Relaxed surfaces of Na2Co12P7 (P-6)

Miller indices refer to the conventional cell with roughly a = 8.9 Å, c = 3.5 Å. A slab's termination, or an adsorbate's site, needn't be the most stable one. Unless it was free, the lattice is the bulk crystal's, which may come from another functional.

A (12-31) slab (48 Co, 8 Na and 28 P atoms), relaxed in RPBE with the first 42 atoms held:
84
Lattice="9.711 0 0 -1.6484 11.3561 0 0 0 23.1095" pbc="T T F"
P 6.239 0.59 9.679
P 6.78 5.372 9.846
Co 2.683 4.877 9.937
P 0.545 8.705 9.875
Co -0.73 6.681 9.974
P 3.845 6.822 9.985
Co 6.012 2.938 10.089
Na 3.207 9.554 10.224
Co 8.195 1.526 10.336
Co 8.426 4.083 10.268
Co 4.156 1.01 10.416
Co 0.392 10.904 10.4
Co 8.203 9.181 10.537
Co 5.972 10.383 10.536
Na 1.283 2.38 10.602
Co 5.987 7.688 10.61
P 0.642 5.128 10.827
Co 1.783 7.104 10.855
P 3.964 3.219 10.952
Co 4.993 5.233 11.003
P 7.947 11.34 11.162
P 7.522 2.97 11.947
P 8.063 7.752 12.115
P 1.828 11.086 12.143
Co 3.966 7.257 12.205
Co 0.553 9.061 12.243
P 5.127 9.202 12.254
Co 7.295 5.318 12.358
Na 6.138 0.578 12.493
Co -0.002 6.463 12.536
Co -0.234 3.906 12.605
Co 3.323 1.928 12.669
Co 5.439 3.39 12.684
Co 1.423 0.205 12.805
Co 8.904 1.408 12.805
Na 2.566 4.76 12.871
Co 7.27 10.068 12.879
P 1.925 7.509 13.096
Co 3.066 9.484 13.124
P 5.247 5.599 13.221
Co 6.275 7.613 13.271
P 1.167 2.364 13.431
Na 1.91 7.151 7.082
Na 8.062 11.262 7.359
P 3.308 9.648 7.479
P 5.631 3.1 7.672
P -0.88 6.303 7.687
Co 1.424 2.497 7.833
P 2.53 4.404 7.794
Co 4.78 0.518 7.992
Co 7.186 1.687 8.031
Co 7.466 4.351 7.984
Co -0.881 8.45 8.199
Co 1.248 9.997 8.206
Co 5.208 10.484 8.152
Co 6.816 6.818 8.304
Co 4.647 8.009 8.315
Co 4.787 5.259 8.428
P 9.046 2.734 8.488
Co 0.44 4.752 8.535
P 2.651 0.822 8.614
Co 3.764 2.851 8.722
P 6.676 8.98 8.807
P 8.857 5.385 14.3
Co -1.065 7.958 14.295
Co 3.439 0.062 14.419
P 4.76 2.153 14.47
Co 5.265 9.632 14.507
P 8.055 0.293 14.649
P -0.221 10.221 14.573
Co 1.123 6.346 14.812
Co 1.387 8.813 14.844
Co 4.565 4.351 14.89
Co 6.79 5.9 14.879
Co 0.521 0.977 15.001
Co 2.666 2.55 15.017
Co 0.58 3.855 14.96
Co 5.937 0.499 15.27
P 3.224 9.967 15.279
P 6.689 8.048 15.407
Co 7.581 10.005 15.455
Na 7.475 3.031 15.642
P 2.484 4.722 15.614
Na 3.923 7.191 16.013

A (12-31) slab (48 Co, 8 Na and 28 P atoms), relaxed in RPBE with the first 42 atoms held:
84
Lattice="9.711 0 0 -1.6484 11.3561 0 0 0 23.1095" pbc="T T F"
Na 1.91 7.151 5.832
Na 8.062 11.262 6.109
P 3.308 9.648 6.229
P 5.631 3.1 6.422
P -0.88 6.303 6.437
P 2.53 4.404 6.544
Co 1.424 2.497 6.583
Co 4.78 0.518 6.742
Co 7.466 4.351 6.734
Co 7.186 1.687 6.781
Co -0.881 8.45 6.949
Co 5.208 10.484 6.902
Co 1.248 9.997 6.956
Co 6.816 6.818 7.054
Co 4.647 8.009 7.065
P 9.046 2.734 7.238
Co 4.787 5.259 7.178
Co 0.44 4.752 7.285
P 2.651 0.822 7.364
Co 3.764 2.851 7.472
P 6.676 8.98 7.557
P 6.239 0.59 8.429
P 6.78 5.372 8.596
P 0.545 8.705 8.625
Co 2.683 4.877 8.687
Co -0.73 6.681 8.724
P 3.845 6.822 8.735
Co 6.012 2.938 8.839
Co 8.426 4.083 9.018
Na 3.207 9.554 8.974
Co 8.195 1.526 9.086
Co 4.156 1.01 9.166
Co 0.392 10.904 9.15
Co 8.203 9.181 9.287
Co 5.972 10.383 9.286
Na 1.283 2.38 9.352
Co 5.987 7.688 9.36
P 0.642 5.128 9.577
Co 1.783 7.104 9.605
P 3.964 3.219 9.702
Co 4.993 5.233 9.753
P 7.947 11.34 9.912
P 7.533 2.985 10.737
P 8.068 7.724 10.822
P 1.82 11.089 10.869
Co 7.294 5.399 11.03
Co 3.977 7.258 10.951
Co 0.562 9.019 10.996
P 5.118 9.237 10.991
Na 6.149 0.609 11.274
Co -0.255 3.928 11.339
Co 0.023 6.44 11.285
Co 3.35 1.933 11.426
Co 1.416 0.169 11.53
Co 5.474 3.421 11.459
Co 8.891 1.415 11.577
Na 2.584 4.765 11.597
Co 7.265 10.072 11.621
Co 3.067 9.472 11.84
P 1.973 7.499 11.885
P 5.261 5.633 11.998
Co 6.246 7.659 11.959
P 1.164 2.363 12.159
Co -1.071 7.961 13.005
P 8.87 5.4 13.052
Co 3.436 0.058 13.152
P 4.77 2.168 13.231
Co 5.263 9.655 13.242
P -0.217 10.204 13.305
P 8.059 0.311 13.423
Co 4.569 4.362 13.65
Co 6.807 5.932 13.597
Co 1.137 6.343 13.572
Co 1.399 8.811 13.598
Co 0.549 0.972 13.736
Co 0.585 3.855 13.69
Co 2.667 2.547 13.755
Co 5.934 0.509 14.037
P 3.225 9.974 14.005
P 6.679 8.067 14.109
Co 7.585 10.01 14.191
Na 7.476 3.06 14.41
P 2.487 4.718 14.356
Na 3.932 7.198 14.772

A (12-31) slab (48 Co, 8 Na and 28 P atoms), relaxed in RPBE with the first 42 atoms held:
84
Lattice="9.711 0 0 -1.6484 11.3561 0 0 0 23.1095" pbc="T T F"
Na 3.923 7.191 5.846
Na 7.475 3.031 6.217
P 2.484 4.722 6.245
Co 7.581 10.005 6.404
P 6.689 8.048 6.452
Co 5.937 0.499 6.589
P 3.224 9.967 6.581
Co 2.666 2.55 6.842
Co 0.521 0.977 6.859
Co 0.58 3.855 6.899
Co 4.565 4.351 6.969
Co 6.79 5.9 6.981
Co 1.123 6.346 7.048
Co 1.387 8.813 7.016
P 8.055 0.293 7.211
P -0.221 10.221 7.287
Co 3.439 0.062 7.44
P 4.76 2.153 7.39
Co 5.265 9.632 7.352
P 8.857 5.385 7.56
Co -1.065 7.958 7.565
P 1.167 2.364 8.429
P 5.247 5.599 8.639
Co 6.275 7.613 8.588
Co 3.066 9.484 8.736
P 1.925 7.509 8.764
Na 2.566 4.76 8.988
Co 7.27 10.068 8.981
Co 1.423 0.205 9.054
Co 8.904 1.408 9.055
Co 3.323 1.928 9.191
Co 5.439 3.39 9.175
Co -0.234 3.906 9.255
Co -0.002 6.463 9.323
Na 6.138 0.578 9.367
Co 7.295 5.318 9.502
Co 0.553 9.061 9.617
P 5.127 9.202 9.606
Co 3.966 7.257 9.654
P 8.063 7.752 9.745
P 1.828 11.086 9.716
P 7.522 2.97 9.912
P 7.96 11.327 10.718
Co 4.958 5.264 10.834
P 3.964 3.224 10.902
P 0.625 5.121 11.031
Co 1.756 7.1 11.032
Co 6.042 7.691 11.22
Na 1.277 2.364 11.266
Co 8.205 9.182 11.342
Co 5.994 10.373 11.306
Co 4.121 1.022 11.439
Co 8.209 1.513 11.518
Co 0.377 10.901 11.47
Co 8.46 4.042 11.552
Na 3.197 9.544 11.609
Co 6.005 2.976 11.777
Co -0.879 6.612 11.771
Co 2.665 4.875 11.91
P 6.78 5.379 11.933
P 3.801 6.824 11.943
P 0.542 8.693 12.043
P 6.256 0.605 12.15
P 6.664 8.967 13.047
Co 3.752 2.854 13.133
P 2.646 0.827 13.251
Co 0.425 4.749 13.311
P 9.042 2.726 13.361
Co 4.757 5.257 13.43
Co 6.772 6.788 13.53
Co 4.642 8.018 13.561
Co -0.91 8.401 13.652
Co 1.249 10.012 13.672
Co 5.207 10.49 13.684
Co 4.788 0.528 13.846
Co 7.184 1.683 13.817
Co 7.441 4.345 13.814
Co 1.415 2.499 14.034
P 2.518 4.409 14.055
P 8.787 6.273 14.139
P 5.622 3.091 14.177
P 3.308 9.661 14.368
Na 8.064 11.236 14.491
Na 1.88 7.164 14.778

A (12-31) slab with O added as an adsorbate (48 Co, 8 Na, 1 O and 28 P atoms), relaxed in RPBE with the first 42 atoms held:
85
Lattice="9.711 0 0 -1.6484 11.3561 0 0 0 23.1095" pbc="T T F"
Na 3.923 7.191 5.846
Na 7.475 3.031 6.217
P 2.484 4.722 6.245
Co 7.581 10.005 6.404
P 6.689 8.048 6.452
Co 5.937 0.499 6.589
P 3.224 9.967 6.581
Co 2.666 2.55 6.842
Co 0.521 0.977 6.859
Co 0.58 3.855 6.899
Co 4.565 4.351 6.969
Co 6.79 5.9 6.981
Co 1.123 6.346 7.048
Co 1.387 8.813 7.016
P 8.055 0.293 7.211
P -0.221 10.221 7.287
Co 3.439 0.062 7.44
P 4.76 2.153 7.39
Co 5.265 9.632 7.352
P 8.857 5.385 7.56
Co -1.065 7.958 7.565
P 1.167 2.364 8.429
P 5.247 5.599 8.639
Co 6.275 7.613 8.588
Co 3.066 9.484 8.736
P 1.925 7.509 8.764
Na 2.566 4.76 8.988
Co 7.27 10.068 8.981
Co 1.423 0.205 9.054
Co 8.904 1.408 9.055
Co 3.323 1.928 9.191
Co 5.439 3.39 9.175
Co -0.234 3.906 9.255
Co -0.002 6.463 9.323
Na 6.138 0.578 9.367
Co 7.295 5.318 9.502
Co 0.553 9.061 9.617
P 5.127 9.202 9.606
Co 3.966 7.257 9.654
P 8.063 7.752 9.745
P 1.828 11.086 9.716
P 7.522 2.97 9.912
P 7.964 11.319 10.725
Co 4.966 5.264 10.837
P 3.967 3.226 10.902
P 0.631 5.118 11.033
Co 1.767 7.095 11.028
Co 6.018 7.695 11.227
Na 1.275 2.36 11.259
Co 5.993 10.379 11.302
Co 4.121 1.028 11.432
Co 8.195 9.166 11.363
Co 8.21 1.514 11.518
Co 8.458 4.056 11.549
Co 0.404 10.875 11.481
Na 3.192 9.546 11.614
Co 6.01 2.971 11.774
Co -0.829 6.645 11.819
Co 2.674 4.869 11.909
P 6.791 5.406 11.931
P 3.799 6.824 11.938
P 0.538 8.671 11.983
P 6.251 0.612 12.148
P 6.639 8.968 13.033
Co 3.76 2.856 13.138
P 2.637 0.838 13.235
Co 0.435 4.744 13.309
P 9.041 2.716 13.356
Co 4.76 5.291 13.437
Co 6.804 6.819 13.533
Co 4.624 8.01 13.574
Co -0.835 8.44 13.748
Co 5.216 10.493 13.681
Co 4.756 0.482 13.821
Co 7.17 1.687 13.82
Co 7.435 4.345 13.8
Co 1.139 9.982 13.807
Co 1.417 2.499 14.015
P 2.525 4.418 14.062
P 8.793 6.237 14.135
P 5.623 3.114 14.173
P 3.33 9.666 14.362
Na 8.059 11.214 14.811
Na 1.835 7.185 14.917
O -0.074 9.433 15.039

A (12-31) slab with O added as an adsorbate (48 Co, 8 Na, 1 O and 28 P atoms), relaxed in RPBE with the first 42 atoms held:
85
Lattice="9.711 0 0 -1.6484 11.3561 0 0 0 23.1095" pbc="T T F"
Na 3.923 7.191 5.846
Na 7.475 3.031 6.217
P 2.484 4.722 6.245
Co 7.581 10.005 6.404
P 6.689 8.048 6.452
Co 5.937 0.499 6.589
P 3.224 9.967 6.581
Co 2.666 2.55 6.842
Co 0.521 0.977 6.859
Co 0.58 3.855 6.899
Co 4.565 4.351 6.969
Co 6.79 5.9 6.981
Co 1.123 6.346 7.048
Co 1.387 8.813 7.016
P 8.055 0.293 7.211
P -0.221 10.221 7.287
Co 3.439 0.062 7.44
P 4.76 2.153 7.39
Co 5.265 9.632 7.352
P 8.857 5.385 7.56
Co -1.065 7.958 7.565
P 1.167 2.364 8.429
P 5.247 5.599 8.639
Co 6.275 7.613 8.588
Co 3.066 9.484 8.736
P 1.925 7.509 8.764
Na 2.566 4.76 8.988
Co 7.27 10.068 8.981
Co 1.423 0.205 9.054
Co 8.904 1.408 9.055
Co 3.323 1.928 9.191
Co 5.439 3.39 9.175
Co -0.234 3.906 9.255
Co -0.002 6.463 9.323
Na 6.138 0.578 9.367
Co 7.295 5.318 9.502
Co 0.553 9.061 9.617
P 5.127 9.202 9.606
Co 3.966 7.257 9.654
P 8.063 7.752 9.745
P 1.828 11.086 9.716
P 7.522 2.97 9.912
P 7.968 11.323 10.716
P 3.975 3.232 10.9
Co 4.972 5.263 10.874
P 0.615 5.129 11.025
Co 1.738 7.119 11.032
Na 1.288 2.368 11.257
Co 6.011 7.702 11.263
Co 8.201 9.177 11.342
Co 5.994 10.373 11.298
Co 4.121 1.036 11.439
Co 8.221 1.503 11.507
Co 8.473 4.027 11.549
Co 0.379 10.903 11.471
Na 3.188 9.557 11.617
Co 6.028 2.943 11.766
Co -0.946 6.587 11.768
Co 2.652 4.884 11.891
P 3.777 6.85 11.898
P 6.799 5.363 11.96
P 6.259 0.6 12.139
P 0.537 8.704 12.062
P 6.676 8.978 13.045
Co 3.781 2.907 13.133
P 2.658 0.847 13.239
P 9.072 2.691 13.342
Co 0.426 4.74 13.3
Co 4.53 5.443 13.601
Co 6.743 6.749 13.639
Co 4.623 8.015 13.674
Co -0.931 8.382 13.654
Co 1.241 10.038 13.684
Co 5.191 10.469 13.669
Co 7.235 1.615 13.809
Co 7.466 4.248 13.805
Co 4.796 0.577 13.854
Co 1.437 2.503 14.031
P 2.494 4.428 14.044
P 8.799 6.247 14.13
P 5.653 2.989 14.165
P 3.28 9.712 14.391
Na -1.628 11.216 14.528
O 5.257 6.669 14.755
Na 1.836 7.197 14.813
